Relaxed structures from a DFT study of one O2 molecule on free-standing monolayer h-BN with a four-atom hole (one N and its three neighbours) whose 6 rim atoms are replaced by O

They can include metastable forms, forms that only their symmetry keeps from distorting, and reference structures, such as a clean host or a free molecule. Many lattices were held, and may come from another functional. Learned potentials proposed many of the starting structures, and made any amorphous part.

A sheet (33 B, 29 N and 8 O atoms, net moment 2 μB), relaxed in r2SCAN+rVV10:
70
Lattice="14.9898 0 0 -7.4949 12.9816 0 0 0 14" pbc="T T F"
N 4.981 0.003 5.511
N 7.484 0.012 5.504
N 9.988 0.003 5.491
B 3.701 0.68 5.512
B 6.23 0.729 5.509
B 8.739 0.729 5.501
B 11.268 0.681 5.488
N 3.674 2.137 5.504
N 11.294 2.137 5.491
N 6.221 2.171 5.51
N 8.748 2.171 5.505
O -1.213 2.262 5.488
O 1.192 2.262 5.488
B -0.011 2.929 5.483
B 2.426 2.888 5.491
B 4.949 2.873 5.504
B 7.484 2.891 5.508
B 10.02 2.873 5.499
B 12.543 2.888 5.488
N -2.501 4.335 5.485
N 2.48 4.335 5.482
N 4.977 4.325 5.499
N 7.484 4.337 5.508
N 9.992 4.325 5.501
N -0.011 4.365 5.474
B -1.261 5.071 5.478
B 1.24 5.071 5.475
B 3.733 5.054 5.488
B 6.233 5.059 5.503
B 8.736 5.059 5.505
B 11.236 5.053 5.492
N -1.261 6.507 5.479
N 1.24 6.507 5.475
N 3.739 6.499 5.484
N 6.241 6.514 5.5
N 8.728 6.514 5.505
N 11.23 6.499 5.493
B -2.51 7.22 5.489
B -0.011 7.224 5.479
B 2.489 7.221 5.479
B 4.988 7.227 5.492
B 9.981 7.227 5.502
B 7.484 7.264 5.504
N -5.005 8.671 5.507
N -2.503 8.659 5.495
N -0.011 8.664 5.486
N 2.482 8.659 5.48
N 4.984 8.671 5.489
N 7.484 8.736 5.506
B -3.747 9.377 5.505
B -1.257 9.383 5.494
B 1.236 9.383 5.486
B 3.726 9.377 5.483
B 6.21 9.442 5.497
B 8.759 9.441 5.512
O -6.155 10.823 5.521
N -3.733 10.813 5.512
N -1.253 10.825 5.5
N 1.232 10.825 5.49
N 3.712 10.813 5.478
O 6.135 10.824 5.493
B -4.977 11.531 5.518
B -2.496 11.543 5.508
B 2.475 11.543 5.486
B 4.956 11.531 5.484
B -0.01 11.55 5.499
O -4.953 12.905 5.52
O 4.932 12.906 5.481
O 11.431 0.297 8.507
O 3.992 12.056 8.526

A sheet (33 B, 29 N and 8 O atoms, net moment 2 μB), relaxed in r2SCAN+rVV10:
70
Lattice="14.9898 0 0 -7.4949 12.9816 0 0 0 14" pbc="T T F"
B 3.712 0.673 5.748
B 11.279 0.674 5.749
N 11.305 2.13 5.75
N 7.496 8.729 5.743
B 6.221 9.434 5.75
B 8.77 9.435 5.738
O -6.144 10.816 5.716
O 6.145 10.817 5.737
B -4.965 11.524 5.736
B 4.966 11.524 5.749
O -4.942 12.899 5.721
O 4.942 12.899 5.732
N 7.495 0.004 5.78
B 6.241 0.722 5.769
B 8.75 0.722 5.769
N 3.686 2.13 5.757
N 6.232 2.164 5.758
N 8.759 2.164 5.756
O -1.202 2.255 5.757
O 1.203 2.254 5.77
B 0 2.921 5.774
B 2.438 2.88 5.77
B 4.96 2.866 5.76
B 7.496 2.885 5.755
B 10.031 2.866 5.754
B 12.553 2.881 5.759
N -2.49 4.328 5.772
N 2.491 4.328 5.785
N 4.988 4.318 5.765
N 7.496 4.33 5.751
N 10.003 4.318 5.755
N 0.001 4.358 5.792
B 3.744 5.047 5.78
B 11.247 5.047 5.767
B -1.25 5.064 5.79
B 1.252 5.064 5.797
B 6.244 5.052 5.758
B 8.747 5.052 5.752
N -3.749 6.492 5.774
N -1.25 6.5 5.803
N 1.251 6.5 5.809
N 3.75 6.492 5.789
N 6.252 6.507 5.759
N 8.739 6.507 5.75
B -2.499 7.214 5.792
B 0.001 7.218 5.811
B 2.5 7.213 5.803
B 4.999 7.22 5.774
B 9.992 7.22 5.761
B 7.496 7.258 5.751
N -4.993 8.664 5.757
N -2.492 8.652 5.797
N 0.001 8.656 5.818
N 2.493 8.652 5.807
N 4.995 8.664 5.772
B -3.736 9.37 5.775
B -1.246 9.376 5.806
B 1.247 9.376 5.811
B 3.737 9.37 5.787
N -3.722 10.806 5.769
N -1.241 10.818 5.8
N 1.243 10.818 5.802
N 3.723 10.806 5.778
B -2.485 11.536 5.779
B 0 11.543 5.795
B 2.486 11.536 5.783
N -2.503 12.978 5.766
N 2.504 12.978 5.768
O 14.85 0.054 7.689
O -6.704 12.511 8.284

A sheet (33 B, 29 N and 8 O atoms, net moment 2 μB), relaxed in r2SCAN+rVV10:
70
Lattice="14.9898 0 0 -7.4949 12.9816 0 0 0 14" pbc="T T F"
O -0.061 1.008 5.686
O 7.501 12.913 6.264
B 3.709 0.667 8.249
B 6.238 0.716 8.235
B 8.747 0.716 8.234
B 11.276 0.668 8.242
N 6.228 2.157 8.248
N 8.756 2.157 8.246
B 7.492 2.878 8.249
N -1.253 6.494 8.232
N 1.248 6.495 8.232
N 3.746 6.486 8.239
N 6.248 6.5 8.244
N 8.736 6.5 8.244
N 11.238 6.486 8.238
B -2.502 7.207 8.227
B -0.003 7.212 8.223
B 2.497 7.208 8.229
B 4.995 7.214 8.237
B 9.989 7.213 8.236
B 7.492 7.251 8.241
N -2.495 8.645 8.214
N 2.49 8.646 8.216
N -4.997 8.658 8.228
N -0.003 8.651 8.207
N 4.991 8.658 8.229
N 7.492 8.722 8.237
B -3.739 9.363 8.219
B -1.249 9.37 8.208
B 1.244 9.37 8.21
B 3.734 9.364 8.221
B 6.218 9.428 8.232
B 8.767 9.427 8.235
O -6.147 10.809 8.241
N -3.725 10.799 8.218
N -1.245 10.812 8.208
N 1.24 10.812 8.211
N 3.72 10.8 8.22
O 6.143 10.81 8.228
B -4.969 11.517 8.235
B -2.488 11.53 8.218
B -0.003 11.537 8.213
B 2.483 11.53 8.219
B 4.964 11.518 8.226
O -4.945 12.892 8.246
O 4.941 12.893 8.232
N -2.506 12.972 8.231
N -0.003 12.98 8.225
N 2.501 12.972 8.229
N 3.682 2.123 8.265
N 11.303 2.124 8.262
O -1.205 2.25 8.314
O 1.2 2.25 8.313
B -0.003 2.917 8.298
B 2.434 2.875 8.282
B 4.956 2.859 8.257
B 10.028 2.859 8.254
B 12.551 2.875 8.28
N -2.493 4.322 8.263
N 2.488 4.322 8.264
N 4.984 4.312 8.256
N 7.492 4.323 8.252
N 10 4.312 8.255
N -0.003 4.353 8.265
B 3.741 5.041 8.253
B 6.241 5.046 8.251
B 8.744 5.046 8.251
B 11.244 5.04 8.252
B -1.253 5.059 8.254
B 1.248 5.059 8.254
